Relaxed structures: Sn(100) on TiO2-ended SrTiO3(001) (cubic perovskite structure)

The metal film is strained to fit the substrate, and the learned potential PET-MAD placed it. DFT then relaxed the substrate's upper half and the film's two nearest planes, with the rest of the film rigid.

The substrate's slab alone (54 O, 18 Sr and 18 Ti atoms), relaxed in r2SCAN+rVV10:
90
Lattice="3.8971 7.7941 0 -7.7941 7.7941 0 0 0 32.5106" pbc="T T F"
O -1.949 1.948 5.5
O -5.846 5.846 5.5
O -1.949 5.846 5.5
O 1.948 5.846 5.5
O -5.846 9.743 5.5
O -1.949 9.743 5.5
Sr 0.001 0.001 5.688
Sr -3.896 3.898 5.688
Sr 0.001 3.898 5.688
Sr -3.896 7.795 5.688
Sr 0.001 7.795 5.688
Sr -3.896 11.692 5.688
Ti -1.947 1.949 7.4
O 0 1.949 7.447
O -1.947 3.897 7.447
Ti -5.844 5.846 7.4
O -3.897 5.846 7.447
Ti -1.947 5.846 7.4
O 0 5.846 7.447
Ti 1.95 5.846 7.4
O -5.844 7.794 7.447
O -1.947 7.794 7.447
O 1.95 7.794 7.447
Ti -5.844 9.743 7.4
O -3.897 9.743 7.447
Ti -1.947 9.743 7.4
O 0 9.743 7.447
O -5.844 11.691 7.447
O -1.947 11.691 7.447
O -3.897 13.64 7.447
Sr 0 0 9.417
O -1.949 1.948 9.417
Sr -3.897 3.897 9.417
Sr 0 3.897 9.417
O -5.846 5.846 9.417
O -1.949 5.846 9.417
O 1.949 5.846 9.417
Sr -3.897 7.794 9.417
Sr 0 7.794 9.417
O -5.846 9.743 9.417
O -1.949 9.743 9.417
Sr -3.897 11.691 9.417
Ti -1.968 5.823 11.332
Ti 1.929 5.823 11.332
Ti -5.866 9.72 11.333
Ti -1.969 9.72 11.332
Ti 1.927 9.721 11.331
O 0.01 9.758 11.35
Ti -1.97 13.618 11.331
O 0.009 1.963 11.353
O -1.935 3.908 11.351
O -3.888 5.86 11.352
O 0.01 5.859 11.351
O -5.832 7.805 11.351
O -1.935 7.805 11.352
O 1.96 7.805 11.352
O -3.886 9.756 11.351
O -5.832 11.702 11.351
O -1.937 11.702 11.352
O -3.887 13.655 11.351
O -1.94 1.966 13.316
O -5.834 5.864 13.317
O -1.935 5.86 13.314
O 1.963 5.859 13.315
O -5.83 9.758 13.314
O -1.933 9.755 13.315
Sr -0.018 3.878 13.423
Sr -3.916 7.775 13.423
Sr -0.017 7.773 13.422
Sr 3.878 7.777 13.422
Sr -3.915 11.67 13.423
Sr -0.019 11.674 13.42
O 0.041 1.987 15.24
O -1.914 3.934 15.245
Ti -1.995 5.799 15.152
Ti 1.905 5.8 15.154
O -3.856 5.884 15.243
O 0.04 5.882 15.243
O -5.809 7.832 15.246
O -1.912 7.834 15.243
O 1.985 7.836 15.241
Ti -5.895 9.697 15.153
Ti -1.994 9.695 15.152
Ti 1.898 9.698 15.155
O -3.855 9.78 15.242
O 0.041 9.78 15.247
O -5.808 11.731 15.244
O -1.912 11.733 15.241
Ti -1.994 13.594 15.154
O -3.863 13.679 15.246

The strained film alone (40 Sn atoms), relaxed in r2SCAN+rVV10:
40
Lattice="3.8971 7.7941 0 -7.7941 7.7941 0 0 0 32.5106" pbc="T T F"
Sn -0.902 1.032 18.102
Sn 1.538 3.096 18.089
Sn -1.616 4.136 18.098
Sn 0.712 6.205 18.102
Sn -2.444 7.261 18.102
Sn -5.545 7.758 18.102
Sn -0.068 9.334 18.099
Sn -3.225 10.369 18.088
Sn -0.82 12.442 18.099
Sn -3.963 13.512 18.091
Sn -0.876 1.004 21.038
Sn 1.504 3.116 21.029
Sn -1.645 4.12 21.03
Sn 0.73 6.237 21.037
Sn -2.437 7.238 21.037
Sn -5.515 7.795 21.037
Sn -0.059 9.353 21.027
Sn -3.21 10.357 21.028
Sn -0.828 12.469 21.035
Sn -3.987 13.468 21.036
Sn -1.535 3.618 24.016
Sn 1.388 3.618 24.016
Sn -4.848 5.177 24.016
Sn -2.315 6.736 24.016
Sn 0.608 6.736 24.016
Sn -5.627 8.294 24.016
Sn 3.141 8.294 24.016
Sn -3.094 9.853 24.016
Sn -0.171 9.853 24.016
Sn -3.873 12.971 24.016
Sn -0.951 1.28 26.95
Sn -1.73 4.397 26.95
Sn 0.803 5.956 26.95
Sn -5.432 7.515 26.95
Sn -2.509 7.515 26.95
Sn 0.024 9.074 26.95
Sn -6.211 10.633 26.95
Sn -3.289 10.633 26.95
Sn -0.756 12.192 26.95
Sn -4.068 13.75 26.95

The substrate's slab alone (54 O, 18 Sr and 18 Ti atoms), relaxed in r2SCAN+rVV10:
90
Lattice="3.8971 7.7941 0 -7.7941 7.7941 0 0 0 32.5106" pbc="T T F"
O -1.949 1.948 5.5
O -5.846 5.846 5.5
O -1.949 5.846 5.5
O 1.948 5.846 5.5
O -5.846 9.743 5.5
O -1.949 9.743 5.5
Sr 0.001 0.001 5.688
Sr -3.896 3.898 5.688
Sr 0.001 3.898 5.688
Sr -3.896 7.795 5.688
Sr 0.001 7.795 5.688
Sr -3.896 11.692 5.688
Ti -1.947 1.949 7.4
O 0 1.949 7.447
O -1.947 3.897 7.447
Ti -5.844 5.846 7.4
O -3.897 5.846 7.447
Ti -1.947 5.846 7.4
O 0 5.846 7.447
Ti 1.95 5.846 7.4
O -5.844 7.794 7.447
O -1.947 7.794 7.447
O 1.95 7.794 7.447
Ti -5.844 9.743 7.4
O -3.897 9.743 7.447
Ti -1.947 9.743 7.4
O 0 9.743 7.447
O -5.844 11.691 7.447
O -1.947 11.691 7.447
O -3.897 13.64 7.447
Sr 0 0 9.417
O -1.949 1.948 9.417
Sr -3.897 3.897 9.417
Sr 0 3.897 9.417
O -5.846 5.846 9.417
O -1.949 5.846 9.417
O 1.949 5.846 9.417
Sr -3.897 7.794 9.417
Sr 0 7.794 9.417
O -5.846 9.743 9.417
O -1.949 9.743 9.417
Sr -3.897 11.691 9.417
Ti -1.934 1.936 11.334
Ti -5.831 5.833 11.334
Ti -1.933 5.833 11.334
Ti 1.964 5.833 11.334
Ti -5.831 9.73 11.334
Ti -1.934 9.73 11.334
O -0.007 1.956 11.353
O -1.958 3.903 11.353
O 1.939 3.903 11.353
O -3.904 5.853 11.353
O -0.007 5.853 11.353
O -5.855 7.8 11.353
O -1.958 7.8 11.353
O 1.939 7.8 11.353
O -3.904 9.75 11.353
O -0.007 9.75 11.353
O -1.958 11.697 11.353
O -3.904 13.647 11.353
O -1.961 1.96 13.315
O -5.858 5.857 13.315
O -1.961 5.857 13.315
O 1.936 5.857 13.315
O -5.858 9.755 13.315
O -1.961 9.755 13.315
Sr -3.879 3.88 13.422
Sr 0.018 3.88 13.422
Sr -7.776 7.777 13.422
Sr -3.879 7.777 13.422
Sr 0.018 7.777 13.422
Sr -3.879 11.674 13.422
Ti -1.9 1.9 15.153
O -0.042 1.986 15.243
O -1.986 3.938 15.243
O 1.911 3.938 15.243
Ti -5.797 5.797 15.153
Ti -1.9 5.797 15.153
Ti 1.997 5.797 15.153
O -3.939 5.883 15.243
O -0.041 5.883 15.243
O -5.883 7.835 15.243
O -1.986 7.835 15.243
O 1.911 7.835 15.243
Ti -5.797 9.694 15.153
Ti -1.9 9.694 15.153
O -3.939 9.78 15.243
O -0.041 9.78 15.243
O -1.986 11.732 15.243
O -3.939 13.677 15.243

The strained film alone (40 Sn atoms), relaxed in r2SCAN+rVV10:
40
Lattice="3.8971 7.7941 0 -7.7941 7.7941 0 0 0 32.5106" pbc="T T F"
Sn 1.567 3.285 17.544
Sn -1.524 3.78 17.544
Sn -4.669 4.844 17.544
Sn 0.787 6.403 17.544
Sn -2.303 6.897 17.544
Sn -5.448 7.962 17.544
Sn 3.153 8.456 17.544
Sn 0.008 9.521 17.544
Sn -3.082 10.015 17.544
Sn -3.862 13.133 17.544
Sn -0.781 0.979 20.461
Sn -1.561 4.096 20.461
Sn 0.826 6.081 20.461
Sn -2.34 7.214 20.461
Sn -5.409 7.64 20.461
Sn 0.047 9.199 20.461
Sn -3.119 10.332 20.461
Sn -6.188 10.758 20.461
Sn -0.733 12.317 20.461
Sn -3.899 13.449 20.461
Sn -1.443 3.528 23.436
Sn 1.48 3.528 23.436
Sn -4.755 5.086 23.436
Sn -2.222 6.645 23.436
Sn 0.7 6.645 23.436
Sn -5.535 8.204 23.436
Sn 3.234 8.204 23.436
Sn -3.002 9.763 23.436
Sn -0.079 9.763 23.436
Sn -3.781 12.881 23.436
Sn -0.858 1.189 26.37
Sn -1.638 4.307 26.37
Sn 0.895 5.866 26.37
Sn -5.34 7.425 26.37
Sn -2.417 7.425 26.37
Sn 0.116 8.984 26.37
Sn -6.119 10.542 26.37
Sn -3.197 10.542 26.37
Sn -0.663 12.101 26.37
Sn -3.976 13.66 26.37
